Relaxed crystal structures

LaV2B6 (Immm), relaxed in r2SCAN:
{"group": "Immm", "cell": {"a": 3.141, "b": 6.83, "c": 8.404}, "sites": [["La", "2a", 0, 0, 0], ["V", "4j", 0.5, 0, 0.3446], ["B", "4h", 0, 0.1346, 0.5], ["B", "8l", 0, 0.2323, 0.3009]]}

VCoB3 (Cmcm), relaxed in r2SCAN:
{"group": "Cmcm", "cell": {"a": 2.989, "b": 17.372, "c": 2.965}, "sites": [["V", "4c", 0, 0.4253, 0.25], ["Co", "4c", 0, 0.7041, 0.25], ["B", "4c", 0, 0.025, 0.25], ["B", "4c", 0, 0.1249, 0.25], ["B", "4c", 0, 0.8204, 0.25]]}

VAlB3 (Cmcm), relaxed in r2SCAN:
{"group": "Cmcm", "cell": {"a": 3.133, "b": 18.32, "c": 2.983}, "sites": [["Al", "4c", 0, 0.425, 0.25], ["V", "4c", 0, 0.7059, 0.25], ["B", "4c", 0, 0.0226, 0.25], ["B", "4c", 0, 0.1171, 0.25], ["B", "4c", 0, 0.831, 0.25]]}

V2GaB2 (Pmmn), relaxed in r2SCAN:
{"group": "Pmmn", "origin": 2, "cell": {"a": 3.068, "b": 2.984, "c": 11.071}, "sites": [["V", "2a", 0.25, 0.25, 0.0751], ["V", "2b", 0.25, 0.75, 0.2867], ["B", "2a", 0.25, 0.25, 0.8633], ["B", "2b", 0.25, 0.75, 0.7785], ["Ga", "2b", 0.25, 0.75, 0.5715]]}

V2PtB2 (Cmmm), relaxed in r2SCAN:
{"group": "Cmmm", "cell": {"a": 2.97, "b": 10.91, "c": 3.213}, "sites": [["Pt", "2a", 0, 0, 0], ["V", "4j", 0, 0.3464, 0.5], ["B", "4i", 0, 0.2052, 0]]}

V2IrB2 (Cmmm), relaxed in r2SCAN:
{"group": "Cmmm", "cell": {"a": 2.935, "b": 11.339, "c": 3.011}, "sites": [["Ir", "2a", 0, 0, 0], ["V", "4j", 0, 0.3515, 0.5], ["B", "4i", 0, 0.2081, 0]]}

V4IrPtB4 (Pmmm), relaxed in r2SCAN:
{"group": "Pmmm", "cell": {"a": 2.948, "b": 11.105, "c": 3.119}, "sites": [["Ir", "1a", 0, 0, 0], ["Pt", "1f", 0.5, 0.5, 0], ["V", "2p", 0.5, 0.1484, 0.5], ["V", "2n", 0, 0.3483, 0.5], ["B", "2m", 0, 0.2063, 0], ["B", "2o", 0.5, 0.2927, 0]]}

V4IrPtB4 (Pmmm), no spin, relaxed in r2SCAN:
{"group": "Pmmm", "cell": {"a": 2.948, "b": 11.105, "c": 3.119}, "sites": [["Ir", "1a", 0, 0, 0], ["Pt", "1f", 0.5, 0.5, 0], ["V", "2p", 0.5, 0.1484, 0.5], ["V", "2n", 0, 0.3483, 0.5], ["B", "2m", 0, 0.2063, 0], ["B", "2o", 0.5, 0.2927, 0]]}

V4IrPtB4 (Immm), relaxed in r2SCAN:
{"group": "Immm", "cell": {"a": 2.943, "b": 10.963, "c": 6.351}, "sites": [["Ir", "2a", 0, 0, 0], ["Pt", "2c", 0.5, 0.5, 0], ["V", "8l", 0, 0.3495, 0.2531], ["B", "4g", 0, 0.2062, 0], ["B", "4h", 0, 0.2053, 0.5]]}

V3MoIr2B4 (Pmm2), relaxed in r2SCAN:
{"group": "Pmm2", "cell": {"a": 2.94, "b": 3.018, "c": 11.64}, "sites": [["Ir", "1a", 0, 0, 0], ["Mo", "1d", 0.5, 0.5, 0.1628], ["B", "1a", 0, 0, 0.2327], ["B", "1c", 0.5, 0, 0.3152], ["V", "1b", 0, 0.5, 0.3708], ["Ir", "1c", 0.5, 0, 0.5154], ["V", "1b", 0, 0.5, 0.6602], ["B", "1c", 0.5, 0, 0.7182], ["B", "1a", 0, 0, 0.7996], ["V", "1d", 0.5, 0.5, 0.8584]]}

V2RhB2 (Cmmm), relaxed in r2SCAN:
{"group": "Cmmm", "cell": {"a": 2.932, "b": 11.339, "c": 3.009}, "sites": [["Rh", "2a", 0, 0, 0], ["V", "4j", 0, 0.3526, 0.5], ["B", "4i", 0, 0.2085, 0]]}

V4RhPtB4 (Pmmm), relaxed in r2SCAN:
{"group": "Pmmm", "cell": {"a": 2.951, "b": 11.202, "c": 3.08}, "sites": [["Rh", "1a", 0, 0, 0], ["Pt", "1f", 0.5, 0.5, 0], ["V", "2p", 0.5, 0.1472, 0.5], ["V", "2n", 0, 0.3491, 0.5], ["B", "2m", 0, 0.2068, 0], ["B", "2o", 0.5, 0.291, 0]]}
